Relaxed point defects in Hf3Ga2Be3O12 (Ia-3d)

Each is one defect in a periodic cell, named by the atoms that it adds and removes. Nearby atoms may have rearranged, and its site needn't be the most stable one. Unless it was free, the lattice is the bulk crystal's, which may come from another functional.

One O vacancy (Be12Ga8Hf12O47), relaxed in r2SCAN:
79
Lattice="5.7152 5.7152 -5.7152 5.7152 5.7152 5.7152 5.7152 -5.7152 5.7152" pbc="T T T"
O 6.77 3.52 -3.202
Hf 7.093 5.712 -2.789
Ga 8.575 8.557 -2.847
O 8.924 4.651 -2.182
O 5.362 5.025 -1.795
Hf 5.669 2.969 -1.415
O 7.932 2.511 -1.062
O 3.496 3.204 -1.068
O 9.239 8.222 -1.039
O 7.51 6.053 -0.632
O 10.766 3.903 -0.368
Ga 5.731 0.055 -0.035
Hf 2.854 1.423 0.023
Be 8.582 1.433 0.001
Hf 8.593 4.27 -0.013
Be 8.574 7.14 0.013
O 5.035 1.827 0.346
O 10.773 9.637 0.336
O 6.42 3.906 0.376
Ga 5.905 5.822 0.513
O 1.792 -0.345 0.665
O 7.516 0.365 0.672
O 9.644 6.062 0.676
O 9.257 2.508 1.066
Be 5.729 2.851 1.437
Hf 11.438 2.858 1.436
Be 11.432 8.567 1.432
O 5.355 -0.637 1.776
O 11.085 0.679 1.809
O 11.786 5.037 1.793
O 8.916 -1.06 2.176
O 3.199 1.058 2.192
O 8.246 4.647 2.201
O 6.788 2.179 2.518
O 4.662 3.509 2.524
O 10.348 7.913 2.501
Be 4.268 0.015 2.859
Hf 7.159 0.02 2.859
Be 10.018 -0.016 2.879
Ga 8.595 2.853 2.868
Be 7.222 5.63 2.943
Hf 10.028 5.742 2.853
Be 12.858 5.725 2.853
Ga 14.272 8.558 2.857
O 6.753 -2.156 3.194
O 12.493 2.184 3.229
O 10.386 3.525 3.217
O 8.939 1.056 3.535
O 13.944 4.655 3.523
O 8.199 6.768 3.514
O 5.362 0.674 3.913
O 6.064 5.088 3.878
O 11.786 6.403 3.894
Be 5.734 -2.88 4.27
Hf 5.727 2.838 4.298
Be 11.44 2.857 4.298
O 7.898 3.214 4.654
O 7.521 -0.344 5.034
O 9.633 5.38 5.038
O 15.35 6.06 5.054
O 12.114 3.957 5.344
O 6.392 -3.914 5.364
O 10.771 1.819 5.42
Ga 5.718 -5.707 5.718
Be 8.571 -1.429 5.717
Ga 5.725 -0.005 5.71
Hf 8.628 1.407 5.715
Be 8.556 4.297 5.715
Hf 14.295 4.292 5.72
O 6.386 1.793 6.067
O 9.616 -0.361 6.407
O 7.899 -2.51 6.785
O 13.567 2.492 6.778
O 9.225 3.233 6.785
Hf 11.382 2.992 7.115
O 8.22 1.063 7.898
Hf 9.974 -0.032 8.557
Ga 14.26 2.851 8.562
O 10.439 2.097 8.842
